Relaxed crystal structures

In2Ge2O7 (P21), no spin, relaxed in r2SCAN:
{"group": "P2_1", "cell": {"a": 4.947, "b": 10.498, "c": 5.466, "beta": 96.32}, "sites": [["In", "2a", 0.1034, 0, 0.1512], ["In", "2a", 0.1069, 0.8017, 0.6538], ["Ge", "2a", 0.3602, 0.5323, 0.4123], ["Ge", "2a", 0.3666, 0.2719, 0.9067], ["O", "2a", 0.1153, 0.4574, 0.2051], ["O", "2a", 0.1166, 0.344, 0.7001], ["O", "2a", 0.1997, 0.6055, 0.6491], ["O", "2a", 0.2053, 0.1949, 0.1362], ["O", "2a", 0.3643, 0.9395, 0.4688], ["O", "2a", 0.372, 0.8714, 0.9634], ["O", "2a", 0.4676, 0.6629, 0.2587]]}
